Relaxed surfaces of SrZnBi2 (I4/mmm)

Miller indices refer to the conventional cell with roughly a = 4.6 Å, c = 21.8 Å. A slab's termination, or an adsorbate's site, needn't be the most stable one. Unless it was free, the lattice is the bulk crystal's, which may come from another functional.

A (101) slab (12 Bi, 6 Sr and 6 Zn atoms), relaxed in PBEsol with the first 8 atoms held:
24
Lattice="4.5552 0 0 -2.2776 11.1774 0 0 0 28.0174" pbc="T T F"
Bi 2.278 10.713 12.16
Bi 2.278 3.194 12.921
Zn 0 4.893 13.275
Sr 2.278 7.618 13.842
Bi 0 10.249 14.389
Sr 0 1.703 14.937
Zn 2.278 4.428 15.504
Bi 0 6.127 15.858
Bi 0 0.255 7.764
Bi 2.278 4.574 8.333
Zn 0 5.657 9.295
Sr 2.278 8.286 9.296
Bi 0 10.962 9.728
Sr 0 2.561 10.351
Zn 2.278 5.368 11.098
Bi 0 7.221 11.536
Bi 2.278 9.824 16.898
Bi 2.278 2.118 17.221
Zn 0 3.965 17.673
Sr 2.278 6.759 18.389
Bi 0 9.466 19.001
Sr 0 1.005 19.377
Zn 2.278 3.65 19.475
Bi 0 4.705 20.452

A (101) slab (24 Bi, 12 Sr and 12 Zn atoms), relaxed in PBEsol with the first 18 atoms held:
48
Lattice="4.5552 0 0 0 22.3549 0 0 0 28.7788" pbc="T T F"
Bi 2.278 10.713 12.16
Bi 0 21.891 12.16
Bi 2.278 3.194 12.921
Bi 0 14.372 12.921
Zn 0 4.893 13.275
Zn 2.278 16.07 13.275
Sr 2.278 7.618 13.842
Sr 0 18.795 13.842
Bi 0 10.249 14.389
Bi 2.278 21.427 14.389
Sr 0 1.703 14.937
Sr 2.278 12.88 14.937
Zn 2.278 4.428 15.504
Zn 0 15.606 15.504
Bi 0 6.127 15.858
Bi 2.278 17.304 15.858
Bi 2.278 9.785 16.619
Bi 0 20.963 16.619
Bi 0 0.258 7.769
Bi 2.278 4.654 8.316
Bi 0 15.731 8.36
Zn 0 5.724 9.276
Zn 2.278 16.812 9.316
Sr 0 19.47 9.296
Sr 2.278 8.415 9.518
Bi 2.278 22.137 9.738
Bi 0 11.054 9.998
Sr 0 2.585 10.339
Sr 2.278 13.709 10.425
Zn 2.278 5.347 11.091
Zn 0 16.548 11.11
Bi 2.278 18.398 11.533
Bi 0 7.191 11.578
Bi 2.278 2.13 17.201
Bi 0 13.278 17.246
Zn 0 3.974 17.688
Zn 2.278 15.128 17.669
Sr 2.278 6.736 18.44
Sr 0 17.967 18.354
Bi 2.278 20.622 18.781
Bi 0 9.539 19.041
Sr 0 0.906 19.261
Zn 2.278 3.597 19.502
Sr 2.278 12.206 19.483
Zn 0 14.864 19.463
Bi 2.278 15.944 20.418
Bi 0 4.667 20.463
Bi 2.278 9.063 21.01

A (105) slab (32 Bi, 16 Sr and 16 Zn atoms), relaxed in PBEsol with the first 26 atoms held:
64
Lattice="9.1104 0 0 -2.2776 15.7935 0 0 0 28.0247" pbc="T T F"
Bi 2.278 0.947 11.973
Bi 6.833 0.947 11.973
Sr 2.278 7.362 12.074
Sr 6.833 7.362 12.074
Bi 2.278 10.867 12.434
Bi 6.833 10.867 12.434
Sr 2.278 14.371 12.794
Sr 6.833 14.371 12.794
Bi 0 4.993 12.896
Bi 4.555 4.993 12.896
Zn 0 2.149 13.223
Zn 4.555 2.149 13.223
Bi 0 9.224 14.012
Bi 4.555 9.224 14.012
Zn 2.278 0.507 14.801
Zn 6.833 0.507 14.801
Bi 0 13.456 15.129
Bi 4.555 13.456 15.129
Sr 2.278 4.078 15.231
Sr 6.833 4.078 15.231
Bi 2.278 7.582 15.59
Bi 6.833 7.582 15.59
Sr 2.278 11.087 15.95
Sr 6.833 11.087 15.95
Bi 0 1.708 16.052
Bi 4.555 1.708 16.052
Bi 4.554 15.589 7.856
Bi 2.279 4.092 8.701
Bi 6.833 4.135 8.678
Zn 2.277 6.788 8.676
Zn 6.829 6.83 8.721
Sr 2.265 10.608 9.135
Sr 6.84 10.58 9.137
Bi 2.234 14.111 9.093
Bi 6.877 14.099 9.082
Bi 0.016 8.098 9.417
Bi 4.536 8.107 9.411
Sr -0.05 1.797 9.677
Sr 4.606 1.798 9.679
Zn -0.006 5.208 10.01
Zn 4.562 5.209 10.019
Bi 4.559 12.633 10.714
Bi -0.005 12.499 10.948
Zn 2.278 3.815 11.567
Zn 6.832 3.829 11.555
Zn 2.278 14.634 16.458
Zn 6.833 14.62 16.47
Bi 4.561 5.95 17.077
Bi -0.003 5.815 17.311
Zn -0.007 13.24 18.006
Zn 4.561 13.241 18.014
Sr 2.227 0.857 18.346
Sr 6.883 0.859 18.348
Bi 0.019 10.341 18.614
Bi 4.54 10.351 18.608
Bi 2.322 4.338 18.932
Bi 6.788 4.35 18.943
Sr 2.291 7.841 18.89
Sr 6.825 7.869 18.887
Zn 6.837 11.619 19.304
Zn 2.278 11.661 19.349
Bi 6.833 14.313 19.347
Bi 2.276 14.356 19.324
Bi 0.001 2.86 20.169

A (100) slab (20 Bi, 10 Sr and 10 Zn atoms), relaxed in PBEsol with the first 16 atoms held:
40
Lattice="4.5552 0 0 0 21.8859 0 0 0 26.788" pbc="T T F"
Bi 2.278 0 12.255
Sr 0 2.688 12.255
Zn 2.278 5.471 12.255
Bi 0 7.206 12.255
Bi 2.278 10.943 12.255
Bi 0 14.68 12.255
Zn 2.278 16.414 12.255
Sr 0 19.198 12.255
Bi 0 0 14.533
Bi 2.278 3.737 14.533
Zn 0 5.471 14.533
Sr 2.278 8.255 14.533
Bi 0 10.943 14.533
Sr 2.278 13.631 14.533
Zn 0 16.414 14.533
Bi 2.278 18.149 14.533
Bi 0 6.718 7.431
Bi 0 15.167 7.431
Bi 2.278 0 7.561
Sr 0 2.816 7.794
Sr 0 19.07 7.794
Zn 2.278 5.474 8.142
Zn 2.278 16.412 8.142
Bi 0 0 9.703
Sr 2.278 8.284 9.925
Sr 2.278 13.602 9.925
Zn 0 5.473 10.01
Zn 0 16.413 10.01
Bi 2.278 3.569 10.1
Bi 0 10.943 10.109
Bi 2.278 18.317 10.1
Zn 2.278 5.613 16.536
Zn 2.278 16.273 16.536
Bi 2.278 10.943 16.598
Sr 0 2.796 16.826
Sr 0 19.09 16.826
Bi 2.278 0 16.931
Bi 0 6.916 17.064
Bi 0 14.97 17.064
Bi 0 0 18.951

A (107) slab (20 Bi, 10 Sr and 10 Zn atoms), relaxed in PBEsol with the first 14 atoms held:
40
Lattice="4.5552 0 0 -2.2776 19.3373 0 0 0 27.7857" pbc="T T F"
Sr 2.278 10.305 11.929
Zn 0 4.974 12.211
Bi 0 7.834 12.352
Bi 2.278 13.704 12.856
Bi 2.278 0.237 13.359
Zn 2.278 3.096 13.5
Sr 2.278 17.103 13.783
Bi 0 11.826 14.144
Sr 2.278 6.549 14.506
Zn 0 1.218 14.789
Bi 0 4.078 14.93
Bi 2.278 9.948 15.433
Bi 0 15.818 15.936
Zn 0 18.678 16.078
Bi 0 2.008 7.845
Bi 2.278 7.734 8.092
Zn 2.278 10.405 8.502
Bi 2.278 0.164 8.553
Sr 0 5.37 8.836
Bi 0 11.545 9.444
Zn 0 8.621 9.568
Sr 2.278 14.071 9.553
Bi 2.278 17.537 10.172
Bi 2.278 3.993 10.777
Zn 2.278 6.914 10.886
Sr 0 1.536 11.223
Bi 0 15.8 11.474
Sr 2.278 13.288 16.301
Bi 0 8.091 16.609
Sr 2.278 2.795 17.029
Zn 2.278 16.67 17.387
Bi 0 0.314 17.561
Bi 2.278 6.062 18.191
Sr 2.278 9.5 18.734
Bi 0 11.982 18.75
Zn 0 14.832 18.721
Bi 0 4.341 19.239
Sr 0 17.995 19.287
Zn 2.278 13.087 19.747
Bi 2.278 15.757 20.181

A (102) slab (20 Bi, 10 Sr and 10 Zn atoms), relaxed in PBEsol with the first 16 atoms held:
40
Lattice="4.5552 0 0 0 23.7063 0 0 0 26.9463" pbc="T T F"
Zn 2.278 5.051 11.905
Bi 0 10.978 11.905
Zn 2.278 16.904 11.905
Bi 0 22.831 11.905
Bi 0 6.653 12.572
Sr 2.278 13.459 12.938
Sr 0 19.475 12.975
Bi 2.278 2.575 13.341
Zn 0 4.176 14.008
Bi 2.278 10.103 14.008
Zn 0 16.029 14.008
Bi 2.278 21.956 14.008
Bi 2.278 17.631 14.675
Sr 0 0.731 15.041
Sr 2.278 6.746 15.078
Bi 0 13.552 15.444
Bi 0 0.777 7.719
Sr 0 21.256 8.922
Bi 2.278 4.777 8.986
Bi 2.278 0.101 9.636
Zn 0 5.744 9.995
Bi 2.278 11.693 9.996
Zn 0 17.736 10.118
Bi 2.278 19.238 10.212
Sr 0 2.55 10.733
Sr 2.278 8.349 10.809
Bi 0 15.287 11.205
Zn 2.278 3.506 16.043
Bi 0 9.346 16.024
Zn 2.278 15.222 16.189
Bi 0 20.949 16.239
Bi 0 5.016 16.836
Sr 2.278 11.819 17.051
Sr 0 17.695 17.234
Bi 2.278 1.105 17.785
Zn 0 2.578 17.896
Zn 0 14.489 17.997
Bi 2.278 20.206 18.28
Sr 0 22.739 18.946
Bi 2.278 15.434 19.054

A (112) slab (32 Bi, 16 Sr and 16 Zn atoms), relaxed in PBEsol with the first 24 atoms held:
64
Lattice="11.4071 0 0 0 12.884 0 0 0 27.7597" pbc="T T F"
Bi 1.766 3.221 11.845
Bi 1.766 9.663 11.845
Bi 9.133 1.611 12.335
Bi 9.133 4.832 12.335
Bi 9.133 8.053 12.335
Bi 9.133 11.274 12.335
Bi 5.094 0 12.825
Bi 5.094 6.442 12.825
Sr 6.1 3.221 13.121
Sr 6.1 9.663 13.121
Zn 2.975 1.611 13.88
Zn 2.975 4.832 13.88
Zn 2.975 8.053 13.88
Zn 2.975 11.274 13.88
Sr 11.257 3.221 14.639
Sr 11.257 9.663 14.639
Bi 0.856 0 14.935
Bi 0.856 6.442 14.935
Bi 8.224 1.611 15.425
Bi 8.224 4.832 15.425
Bi 8.224 8.053 15.425
Bi 8.224 11.274 15.425
Bi 4.184 3.221 15.915
Bi 4.184 9.663 15.915
Zn 4.431 2.038 8.149
Zn 4.431 4.404 8.149
Sr 1.376 3.221 8.585
Sr 1.955 9.663 8.636
Bi 2.88 0.015 8.684
Bi 2.88 6.427 8.684
Bi 9.861 1.567 9.375
Bi 9.861 4.875 9.375
Bi 10.063 8.079 9.417
Bi 5.576 9.663 9.445
Bi 10.063 11.247 9.417
Bi 6.434 3.221 9.77
Sr 6.865 6.588 9.946
Sr 6.865 12.738 9.946
Zn 3.979 1.712 10.804
Zn 3.979 4.73 10.804
Zn 3.903 8.033 10.823
Zn 3.903 11.293 10.823
Sr 0.861 0.021 11.528
Sr 0.861 6.421 11.528
Sr 5.089 6.463 16.232
Sr 5.089 12.863 16.232
Zn 2.047 1.591 16.937
Zn 2.047 4.851 16.937
Zn 1.971 8.154 16.956
Zn 1.971 11.172 16.956
Sr 10.492 0.146 17.813
Sr 10.492 6.296 17.813
Bi 10.923 9.663 17.99
Bi 7.294 1.637 18.343
Bi 0.374 3.221 18.314
Bi 7.294 4.805 18.343
Bi 7.496 8.009 18.385
Bi 7.496 11.317 18.385
Sr 3.995 3.221 19.123
Bi 3.07 6.457 19.076
Bi 3.07 12.869 19.076
Sr 4.574 9.663 19.175
Zn 1.52 8.48 19.611
Zn 1.52 10.846 19.611

A (118) slab (24 Bi, 12 Sr and 12 Zn atoms), relaxed in PBEsol with the first 18 atoms held:
48
Lattice="6.442 0 0 3.221 16.904 0 0 0 27.8374" pbc="T T F"
Sr 6.442 15.908 11.797
Sr 6.442 7.518 11.87
Bi 3.221 16.587 12.597
Zn 1.611 2.033 12.876
Zn 4.832 2.033 12.876
Bi 4.832 10.485 12.876
Bi 8.053 10.485 12.876
Bi 6.442 4.384 13.156
Sr 3.221 13.453 13.882
Sr 3.221 5.063 13.955
Bi 6.442 14.132 14.682
Bi 1.611 8.03 14.961
Bi 4.832 8.03 14.961
Zn 4.832 16.482 14.961
Zn 8.053 16.482 14.961
Bi 3.221 1.929 15.241
Sr 6.442 2.608 16.041
Sr 6.442 10.998 15.967
Sr 6.442 12.361 7.944
Bi 6.442 4.48 8.287
Bi 6.442 8.996 8.543
Bi 4.842 15.298 8.637
Bi 8.042 15.298 8.637
Zn 1.45 6.714 8.87
Zn 4.992 6.714 8.87
Sr 6.442 1.35 9.733
Sr 3.221 9.828 9.871
Bi 3.221 2.196 10.472
Zn 1.528 4.428 10.685
Zn 4.914 4.428 10.685
Bi 4.796 12.982 10.736
Bi 8.088 12.982 10.736
Bi 3.221 6.753 11.025
Bi 3.221 11.763 16.812
Bi 1.646 5.534 17.101
Bi 4.796 5.534 17.101
Zn 4.914 14.088 17.153
Zn 7.97 14.088 17.153
Bi 3.221 16.32 17.365
Sr 3.221 8.687 17.966
Sr 3.221 0.262 18.104
Zn 4.992 11.802 18.967
Zn 7.892 11.802 18.967
Bi 1.6 3.218 19.2
Bi 4.842 3.218 19.2
Bi 6.442 9.52 19.295
Bi 6.442 14.036 19.55
Sr 6.442 6.155 19.893

A (114) slab (16 Bi, 8 Sr and 8 Zn atoms), relaxed in PBEsol with the first 16 atoms held:
32
Lattice="6.442 0 0 3.221 12.6983 0 0 0 24.7429" pbc="T T F"
Bi 3.221 4.576 10.476
Zn 1.611 2.264 10.984
Zn 4.832 2.264 10.984
Sr 6.442 5.48 11.008
Bi 4.832 8.613 10.984
Bi 8.053 8.613 10.984
Sr 3.221 11.746 10.959
Bi 6.442 12.65 11.491
Bi 6.442 2.942 13.251
Sr 6.442 10.112 13.735
Zn 1.611 0.63 13.759
Zn 4.832 0.63 13.759
Sr 3.221 3.846 13.784
Bi 4.832 6.979 13.759
Bi 8.053 6.979 13.759
Bi 3.221 11.016 14.267
Bi 6.442 6.014 7.435
Sr 3.221 7.048 8.228
Sr 3.221 0.556 8.326
Bi 4.847 10.123 8.302
Bi 8.037 10.123 8.302
Zn 1.401 3.946 8.387
Zn 5.041 3.946 8.387
Bi 6.442 1.547 8.635
Bi 3.221 1.347 16.108
Sr 6.442 2.338 16.417
Bi 1.595 5.469 16.441
Bi 4.847 5.469 16.441
Zn 5.041 11.646 16.356
Zn 7.843 11.646 16.356
Sr 3.221 8.544 16.515
Bi 6.442 9.579 17.308
